Relaxed point defects in Pt3Ga3Ge4 (Im-3m)

Each is one defect in a periodic cell, named by the atoms that it adds and removes. Nearby atoms may have rearranged, and its site needn't be the most stable one. Unless it was free, the lattice is the bulk crystal's, which may come from another functional.

One interstitial H atom (Ga12Ge16HPt12), relaxed in r2SCAN with the lattice free:
41
Lattice="0.1398 -8.8132 0 0 0 8.7941 -8.7849 -8.6746 8.794" pbc="T T T"
Pt 0.059 -8.765 2.863
Ge -2.801 -2.956 2.851
Pt -3.982 -10.305 4.377
Ga -2.023 -8.824 4.377
Ga 0.047 -6.629 4.377
Pt -1.379 -4.427 4.377
Ge -5.683 -11.635 5.824
Ge -2.931 -5.895 5.844
Pt 0.059 -8.765 5.89
Ge -2.801 -2.956 5.902
Ga -4.346 -8.822 6.533
Ge -1.461 -7.277 7.288
Pt -4.381 -4.358 7.328
Ge -1.344 -10.276 7.355
Ga -6.477 -13.071 8.774
Pt -8.692 -11.616 8.774
Ga -4.331 -10.959 8.774
Pt -2.912 -8.787 8.774
Pt -5.825 -8.731 8.774
Ga -4.386 -6.567 8.774
Pt 0.067 -5.842 8.774
Ga -2.155 -4.372 8.774
Ge -7.195 -16.022 10.208
Ge -1.344 -10.276 10.193
Pt -4.381 -4.358 10.219
Ge -7.249 -10.188 10.33
Ge -1.461 -7.277 10.259
Ga -8.695 -13.089 10.989
Ga -4.346 -8.822 11.015
Ge -5.764 -14.608 11.661
Ge -5.683 -11.635 11.724
Ge -2.931 -5.895 11.704
Pt -7.232 -13.162 13.171
Ga -8.557 -10.808 13.171
H -6.731 -10.201 13.171
Ga -6.733 -8.552 13.171
Pt -4.513 -7.343 13.171
Ge -5.764 -14.608 14.68
Ga -8.695 -13.089 15.353
Ge -7.249 -10.188 16.012
Ge -7.195 -16.022 16.134
